Relaxed structures from a DFT study of atomic H adsorbed on Ni(111)

They can include metastable forms and reference structures, such as a clean host or a free molecule. Learned potentials proposed many of the starting structures, and made any amorphous part.

A slab (HNi64, net moment 39.2 μB), relaxed in rev-vdW-DF2 with the first 32 atoms held:
65
Lattice="9.8909 0 0 -4.9455 8.5658 0 0 0 20" pbc="T T F"
Ni 0 0 6
Ni 2.473 0 6
Ni 4.946 0 6
Ni 7.418 0 6
Ni -1.236 2.141 6
Ni 1.236 2.141 6
Ni 3.709 2.141 6
Ni 6.182 2.141 6
Ni -2.473 4.283 6
Ni 0 4.283 6
Ni 2.473 4.283 6
Ni 4.946 4.283 6
Ni -3.709 6.424 6
Ni -1.236 6.424 6
Ni 1.236 6.424 6
Ni 3.709 6.424 6
Ni 0 1.428 8.019
Ni 2.473 1.428 8.019
Ni 4.946 1.428 8.019
Ni 7.418 1.428 8.019
Ni -1.236 3.569 8.019
Ni 1.236 3.569 8.019
Ni 3.709 3.569 8.019
Ni 6.182 3.569 8.019
Ni -2.473 5.71 8.019
Ni 0 5.71 8.019
Ni 2.473 5.71 8.019
Ni 4.946 5.71 8.019
Ni -3.709 7.852 8.019
Ni -1.236 7.852 8.019
Ni 1.236 7.852 8.019
Ni 3.709 7.852 8.019
Ni 1.24 0.712 10.03
Ni 3.713 0.71 10.029
Ni 6.186 0.71 10.029
Ni 8.658 0.712 10.03
Ni 0.004 2.861 10.037
Ni 2.476 2.853 10.029
Ni 4.949 2.853 10.03
Ni 7.423 2.854 10.029
Ni -1.232 4.995 10.031
Ni 1.24 4.995 10.032
Ni 3.713 4.995 10.029
Ni 6.187 4.996 10.029
Ni -2.463 7.133 10.037
Ni 0.004 7.135 10.032
Ni 2.47 7.132 10.037
Ni 4.949 7.136 10.03
Ni 2.475 0 12.025
Ni 4.95 0.012 12.024
Ni 7.424 -0.001 12.026
Ni -1.233 2.137 12.026
Ni 1.242 2.137 12.025
Ni 3.713 2.139 12.027
Ni 6.187 2.139 12.027
Ni 2.491 4.273 12.023
Ni 4.95 4.281 12.027
Ni 7.41 4.273 12.024
Ni -3.708 6.423 12.025
Ni 3.716 6.422 12.025
Ni -4.942 8.564 12.027
Ni 0.004 4.267 12.059
Ni -1.243 6.428 12.057
Ni 1.252 6.429 12.059
H 0.006 5.707 12.969

A slab (HNi64, net moment 39.3 μB), relaxed in rev-vdW-DF2 with the first 32 atoms held:
65
Lattice="9.8909 0 0 -4.9455 8.5658 0 0 0 20" pbc="T T F"
Ni 0 0 6
Ni 2.473 0 6
Ni 4.946 0 6
Ni 7.418 0 6
Ni -1.236 2.141 6
Ni 1.236 2.141 6
Ni 3.709 2.141 6
Ni 6.182 2.141 6
Ni -2.473 4.283 6
Ni 0 4.283 6
Ni 2.473 4.283 6
Ni 4.946 4.283 6
Ni -3.709 6.424 6
Ni -1.236 6.424 6
Ni 1.236 6.424 6
Ni 3.709 6.424 6
Ni 0 1.428 8.019
Ni 2.473 1.428 8.019
Ni 4.946 1.428 8.019
Ni 7.418 1.428 8.019
Ni -1.236 3.569 8.019
Ni 1.236 3.569 8.019
Ni 3.709 3.569 8.019
Ni 6.182 3.569 8.019
Ni -2.473 5.71 8.019
Ni 0 5.71 8.019
Ni 2.473 5.71 8.019
Ni 4.946 5.71 8.019
Ni -3.709 7.852 8.019
Ni -1.236 7.852 8.019
Ni 1.236 7.852 8.019
Ni 3.709 7.852 8.019
Ni 1.237 0.712 10.03
Ni 3.714 0.712 10.03
Ni 6.188 0.712 10.034
Ni 8.654 0.711 10.034
Ni 0.004 2.855 10.03
Ni 2.475 2.857 10.03
Ni 4.948 2.854 10.03
Ni 7.421 2.854 10.029
Ni -1.232 4.997 10.03
Ni 1.24 5 10.034
Ni 3.712 5 10.034
Ni 6.184 4.996 10.029
Ni -2.47 7.138 10.03
Ni 0.006 7.136 10.034
Ni 2.476 7.138 10.028
Ni 4.945 7.136 10.034
Ni 0.018 0.006 12.025
Ni 4.935 0.007 12.025
Ni -1.234 2.141 12.024
Ni 1.24 2.14 12.027
Ni 3.713 2.14 12.027
Ni 6.187 2.142 12.024
Ni -2.469 4.282 12.028
Ni 0.002 4.282 12.025
Ni 2.476 4.264 12.024
Ni 4.951 4.282 12.025
Ni -3.705 6.421 12.025
Ni -1.233 6.421 12.025
Ni -2.469 8.564 12.027
Ni 7.422 0.005 12.063
Ni 1.235 6.42 12.064
Ni 3.718 6.42 12.063
H 2.476 7.136 12.983
